Relaxed point defects in Ti2ZnN (Cmcm)

Each is one defect in a periodic cell, named by the atoms that it adds and removes. Nearby atoms may have rearranged, and its site needn't be the most stable one. Unless it was free, the lattice is the bulk crystal's, which may come from another functional.

One interstitial Si atom (N18SiTi36Zn18), relaxed in r2SCAN with the lattice free:
73
Lattice="9.0488 0 0 -13.5731 -8.1221 0 0 0 -12.4854" pbc="T T T"
Ti -7.54 -6.361 -11.489
N -6.039 -4.929 -11.453
N 0.007 -4.929 -11.453
Ti -10.561 -6.33 -11.442
Ti -4.52 -6.33 -11.442
N -3.016 -4.913 -11.442
Ti -4.532 -3.486 -11.417
Ti -1.5 -3.486 -11.417
Ti 1.508 -3.483 -11.438
Zn 1.508 -0.662 -11.429
Zn 4.462 -0.657 -11.419
Zn 7.604 -0.657 -11.419
Zn -12.065 -7.481 -9.369
Zn -9.028 -7.474 -9.369
Zn -6.053 -7.474 -9.369
Ti -6.034 -4.728 -9.369
Ti -3.016 -4.722 -9.369
Ti 0.001 -4.728 -9.369
N -4.526 -3.269 -9.369
N -1.506 -3.269 -9.369
N 1.508 -3.291 -9.369
Ti -3.016 -1.834 -9.369
Ti 0.008 -1.849 -9.369
Ti 3.009 -1.849 -9.369
Ti -10.561 -6.33 -7.296
Ti -4.52 -6.33 -7.296
N -6.039 -4.929 -7.285
N -3.016 -4.913 -7.297
N 0.007 -4.929 -7.285
Ti -4.532 -3.486 -7.322
Ti -1.5 -3.486 -7.322
Ti 1.508 -3.483 -7.3
Zn 1.508 -0.662 -7.309
Zn 4.462 -0.657 -7.319
Zn 7.604 -0.657 -7.319
Ti -7.54 -6.361 -7.25
Ti -3.016 -1.878 -5.44
Ti 0.032 -1.864 -5.342
Ti 2.984 -1.864 -5.341
Zn -12.065 -7.467 -5.199
Zn -9.077 -7.481 -5.199
Zn -6.004 -7.481 -5.199
Ti -6.028 -4.7 -5.201
Ti -3.016 -4.703 -5.221
Ti -0.005 -4.7 -5.201
N -4.528 -3.254 -5.25
N -1.505 -3.254 -5.25
N 1.508 -3.285 -5.217
Ti -7.54 -6.353 -3.126
Ti -4.507 -6.191 -3.126
Ti -1.525 -6.191 -3.126
N -6.033 -4.838 -3.126
N -3.016 -4.775 -3.126
N 0.001 -4.838 -3.126
Ti 1.508 -3.432 -3.126
Ti -4.483 -3.314 -3.126
Ti -1.549 -3.314 -3.126
Si 6.033 -1.093 -3.126
Zn 1.508 -0.676 -3.126
Zn -0.818 -0.561 -3.126
Zn 3.834 -0.561 -3.126
Zn -12.065 -7.467 -1.053
Zn -9.077 -7.481 -1.053
Zn -6.004 -7.481 -1.053
Ti -6.028 -4.7 -1.051
Ti -0.005 -4.7 -1.051
Ti -3.016 -4.703 -1.031
N -4.528 -3.254 -1.003
N -1.505 -3.254 -1.003
N 1.508 -3.285 -1.036
Ti 0.032 -1.864 -0.911
Ti 2.984 -1.864 -0.911
Ti -3.016 -1.878 -0.813
